Relaxed structures from a DFT study of CO adsorbed on Mo(110)

They can include metastable forms and reference structures, such as a clean host or a free molecule. Learned potentials proposed many of the starting structures, and made any amorphous part.

A slab (CMo64O), relaxed in rev-vdW-DF2 with the first 32 atoms held:
66
Lattice="10.9074 0 0 -3.6358 10.2836 0 0 0 22.5" pbc="T T F"
Mo 0 0 6
Mo 2.727 0 6
Mo 5.454 0 6
Mo 8.181 0 6
Mo -0.909 2.571 6
Mo 1.818 2.571 6
Mo 4.545 2.571 6
Mo 7.272 2.571 6
Mo -1.818 5.142 6
Mo 0.909 5.142 6
Mo 3.636 5.142 6
Mo 6.363 5.142 6
Mo -2.727 7.713 6
Mo 0 7.713 6
Mo 2.727 7.713 6
Mo 5.454 7.713 6
Mo 0.909 1.285 8.226
Mo 3.636 1.285 8.226
Mo 6.363 1.285 8.226
Mo 9.089 1.285 8.226
Mo 0 3.856 8.226
Mo 2.727 3.856 8.226
Mo 5.454 3.856 8.226
Mo 8.181 3.856 8.226
Mo -0.909 6.427 8.226
Mo 1.818 6.427 8.226
Mo 4.545 6.427 8.226
Mo 7.272 6.427 8.226
Mo -1.818 8.998 8.226
Mo 0.909 8.998 8.226
Mo 3.636 8.998 8.226
Mo 6.363 8.998 8.226
Mo 4.529 2.533 10.416
Mo -0.002 0.003 10.469
Mo 8.177 0.005 10.452
Mo 1.812 2.575 10.469
Mo 7.267 2.571 10.467
Mo 9.991 2.58 10.465
Mo 0.911 5.146 10.462
Mo 3.647 5.128 10.475
Mo 6.364 5.149 10.459
Mo 9.082 5.147 10.467
Mo -2.713 7.72 10.451
Mo 0.001 7.711 10.463
Mo 2.736 7.709 10.465
Mo 5.456 7.71 10.493
Mo -0.913 10.279 10.465
Mo 1.821 10.277 10.454
Mo 0.921 1.293 12.594
Mo 3.647 1.291 12.582
Mo 6.38 1.274 12.604
Mo 9.089 1.313 12.61
Mo 5.449 3.845 12.631
Mo 8.226 3.833 12.632
Mo -0.013 3.876 12.607
Mo 2.714 3.859 12.598
Mo -0.936 6.434 12.606
Mo 1.863 6.433 12.61
Mo -1.806 9.007 12.606
Mo 0.907 8.997 12.593
Mo 6.365 9.042 12.57
Mo 3.618 9.059 12.618
Mo 7.325 6.412 12.658
Mo 4.49 6.535 12.683
C 5.911 5.212 13.969
O 5.956 6.367 14.512

A slab (CMo64O), relaxed in rev-vdW-DF2 with the first 32 atoms held:
66
Lattice="10.9074 0 0 -3.6358 10.2836 0 0 0 22.5" pbc="T T F"
Mo 0 0 6
Mo 2.727 0 6
Mo 5.454 0 6
Mo 8.181 0 6
Mo -0.909 2.571 6
Mo 1.818 2.571 6
Mo 4.545 2.571 6
Mo 7.272 2.571 6
Mo -1.818 5.142 6
Mo 0.909 5.142 6
Mo 3.636 5.142 6
Mo 6.363 5.142 6
Mo -2.727 7.713 6
Mo 0 7.713 6
Mo 2.727 7.713 6
Mo 5.454 7.713 6
Mo 0.909 1.285 8.226
Mo 3.636 1.285 8.226
Mo 6.363 1.285 8.226
Mo 9.089 1.285 8.226
Mo 0 3.856 8.226
Mo 2.727 3.856 8.226
Mo 5.454 3.856 8.226
Mo 8.181 3.856 8.226
Mo -0.909 6.427 8.226
Mo 1.818 6.427 8.226
Mo 4.545 6.427 8.226
Mo 7.272 6.427 8.226
Mo -1.818 8.998 8.226
Mo 0.909 8.998 8.226
Mo 3.636 8.998 8.226
Mo 6.363 8.998 8.226
Mo -1.799 5.169 10.421
Mo 1.807 10.268 10.446
Mo 2.726 0.002 10.464
Mo 8.168 0.011 10.478
Mo 10.901 0.004 10.462
Mo -0.912 2.579 10.477
Mo 1.821 2.571 10.459
Mo 4.559 2.563 10.478
Mo 7.27 2.568 10.452
Mo 0.913 5.138 10.464
Mo 3.642 5.137 10.462
Mo 6.371 5.141 10.477
Mo 0.002 7.716 10.467
Mo 2.729 7.713 10.465
Mo 5.453 7.716 10.459
Mo 8.176 7.715 10.464
Mo 0.915 1.281 12.606
Mo 3.627 1.282 12.595
Mo 9.141 1.264 12.613
Mo 0.01 3.852 12.599
Mo 2.737 3.853 12.606
Mo 5.417 3.897 12.614
Mo -0.925 6.405 12.591
Mo 1.815 6.424 12.592
Mo 4.539 6.43 12.606
Mo 7.264 6.434 12.6
Mo -1.82 8.994 12.592
Mo 0.897 8.982 12.599
Mo 3.636 8.988 12.594
Mo 6.357 9.005 12.606
Mo 6.347 1.265 12.678
Mo 8.157 3.822 12.671
C 7.356 2.664 14.088
O 6.803 1.867 14.862

A slab (CMo64O), relaxed in rev-vdW-DF2 with the first 32 atoms held:
66
Lattice="10.9074 0 0 -3.6358 10.2836 0 0 0 22.5" pbc="T T F"
Mo 0 0 6
Mo 2.727 0 6
Mo 5.454 0 6
Mo 8.181 0 6
Mo -0.909 2.571 6
Mo 1.818 2.571 6
Mo 4.545 2.571 6
Mo 7.272 2.571 6
Mo -1.818 5.142 6
Mo 0.909 5.142 6
Mo 3.636 5.142 6
Mo 6.363 5.142 6
Mo -2.727 7.713 6
Mo 0 7.713 6
Mo 2.727 7.713 6
Mo 5.454 7.713 6
Mo 0.909 1.285 8.226
Mo 3.636 1.285 8.226
Mo 6.363 1.285 8.226
Mo 9.089 1.285 8.226
Mo 0 3.856 8.226
Mo 2.727 3.856 8.226
Mo 5.454 3.856 8.226
Mo 8.181 3.856 8.226
Mo -0.909 6.427 8.226
Mo 1.818 6.427 8.226
Mo 4.545 6.427 8.226
Mo 7.272 6.427 8.226
Mo -1.818 8.998 8.226
Mo 0.909 8.998 8.226
Mo 3.636 8.998 8.226
Mo 6.363 8.998 8.226
Mo 7.285 2.578 10.45
Mo 1.816 10.268 10.449
Mo 2.72 0.004 10.473
Mo 8.176 0.003 10.471
Mo 10.905 0.002 10.462
Mo -0.905 2.569 10.456
Mo 1.816 2.57 10.457
Mo 4.556 2.563 10.471
Mo -1.817 5.141 10.467
Mo 0.907 5.143 10.461
Mo 3.636 5.144 10.457
Mo 6.357 5.147 10.473
Mo -2.724 7.711 10.468
Mo 0.001 7.713 10.467
Mo 2.73 7.71 10.456
Mo 5.451 7.715 10.462
Mo 0.896 1.289 12.605
Mo 3.611 1.293 12.602
Mo 9.102 1.284 12.608
Mo 8.216 3.839 12.587
Mo 0.003 3.859 12.604
Mo 2.713 3.866 12.585
Mo 5.439 3.877 12.602
Mo -0.916 6.432 12.606
Mo 1.817 6.424 12.604
Mo 4.537 6.439 12.605
Mo 7.264 6.429 12.599
Mo -1.822 9.005 12.599
Mo 0.937 8.971 12.587
Mo 3.641 8.987 12.607
Mo 6.376 8.989 12.603
Mo 6.375 1.276 12.689
C 5.42 1.955 14.339
O 4.992 2.259 15.397

A slab (CMo64O), relaxed in rev-vdW-DF2 with the first 32 atoms held:
66
Lattice="10.9074 0 0 -3.6358 10.2836 0 0 0 22.5" pbc="T T F"
Mo 0 0 6
Mo 2.727 0 6
Mo 5.454 0 6
Mo 8.181 0 6
Mo -0.909 2.571 6
Mo 1.818 2.571 6
Mo 4.545 2.571 6
Mo 7.272 2.571 6
Mo -1.818 5.142 6
Mo 0.909 5.142 6
Mo 3.636 5.142 6
Mo 6.363 5.142 6
Mo -2.727 7.713 6
Mo 0 7.713 6
Mo 2.727 7.713 6
Mo 5.454 7.713 6
Mo 0.909 1.285 8.226
Mo 3.636 1.285 8.226
Mo 6.363 1.285 8.226
Mo 9.089 1.285 8.226
Mo 0 3.856 8.226
Mo 2.727 3.856 8.226
Mo 5.454 3.856 8.226
Mo 8.181 3.856 8.226
Mo -0.909 6.427 8.226
Mo 1.818 6.427 8.226
Mo 4.545 6.427 8.226
Mo 7.272 6.427 8.226
Mo -1.818 8.998 8.226
Mo 0.909 8.998 8.226
Mo 3.636 8.998 8.226
Mo 6.363 8.998 8.226
Mo 4.523 2.554 10.443
Mo -2.718 7.739 10.443
Mo 2.727 0 10.466
Mo 10.903 0.006 10.462
Mo 1.81 2.573 10.462
Mo 7.267 2.568 10.472
Mo 9.992 2.576 10.469
Mo -1.817 5.147 10.472
Mo 0.912 5.143 10.454
Mo 3.644 5.14 10.478
Mo 6.369 5.138 10.464
Mo 0.006 7.71 10.464
Mo 2.735 7.707 10.458
Mo 5.458 7.706 10.478
Mo 1.822 10.279 10.464
Mo 4.545 10.28 10.454
Mo 0.919 1.279 12.605
Mo 3.628 1.281 12.591
Mo 6.37 1.258 12.591
Mo 9.084 1.278 12.617
Mo 2.669 3.843 12.597
Mo 5.425 3.77 12.584
Mo 0.005 3.864 12.617
Mo -0.882 6.43 12.591
Mo 1.852 6.415 12.609
Mo 7.343 6.482 12.585
Mo -1.817 9.007 12.591
Mo 0.91 8.997 12.596
Mo 3.658 8.97 12.609
Mo 6.356 9.057 12.597
Mo 8.235 3.818 12.733
Mo 4.51 6.452 12.663
C 6.886 4.771 13.881
O 5.858 5.507 14.248

A slab (CMo64O), relaxed in rev-vdW-DF2 with the first 32 atoms held:
66
Lattice="10.9074 0 0 -3.6358 10.2836 0 0 0 22.5" pbc="T T F"
Mo 0 0 6
Mo 2.727 0 6
Mo 5.454 0 6
Mo 8.181 0 6
Mo -0.909 2.571 6
Mo 1.818 2.571 6
Mo 4.545 2.571 6
Mo 7.272 2.571 6
Mo -1.818 5.142 6
Mo 0.909 5.142 6
Mo 3.636 5.142 6
Mo 6.363 5.142 6
Mo -2.727 7.713 6
Mo 0 7.713 6
Mo 2.727 7.713 6
Mo 5.454 7.713 6
Mo 0.909 1.285 8.226
Mo 3.636 1.285 8.226
Mo 6.363 1.285 8.226
Mo 9.089 1.285 8.226
Mo 0 3.856 8.226
Mo 2.727 3.856 8.226
Mo 5.454 3.856 8.226
Mo 8.181 3.856 8.226
Mo -0.909 6.427 8.226
Mo 1.818 6.427 8.226
Mo 4.545 6.427 8.226
Mo 7.272 6.427 8.226
Mo -1.818 8.998 8.226
Mo 0.909 8.998 8.226
Mo 3.636 8.998 8.226
Mo 6.363 8.998 8.226
Mo 5.467 0.007 10.45
Mo -0.002 7.698 10.45
Mo 10.905 0 10.457
Mo 1.818 2.573 10.457
Mo 4.539 2.576 10.473
Mo 7.272 2.57 10.467
Mo 9.997 2.572 10.461
Mo -1.817 5.142 10.467
Mo 0.912 5.139 10.457
Mo 3.633 5.144 10.462
Mo 6.365 5.14 10.468
Mo 2.723 7.716 10.471
Mo 5.451 7.714 10.462
Mo 8.174 7.717 10.473
Mo -0.897 10.275 10.471
Mo 4.549 10.282 10.456
Mo 0.894 1.296 12.584
Mo 3.621 1.306 12.601
Mo 6.398 1.268 12.587
Mo 9.092 1.288 12.604
Mo -0.001 3.853 12.604
Mo 2.719 3.868 12.605
Mo 5.446 3.858 12.599
Mo 8.174 3.861 12.605
Mo -0.881 6.4 12.587
Mo 1.824 6.416 12.608
Mo 4.558 6.418 12.603
Mo 7.267 6.434 12.599
Mo -1.842 9.005 12.601
Mo 3.648 8.997 12.608
Mo 6.349 9.002 12.605
Mo 0.922 8.989 12.689
C -0.043 9.664 14.335
O -0.477 9.965 15.391
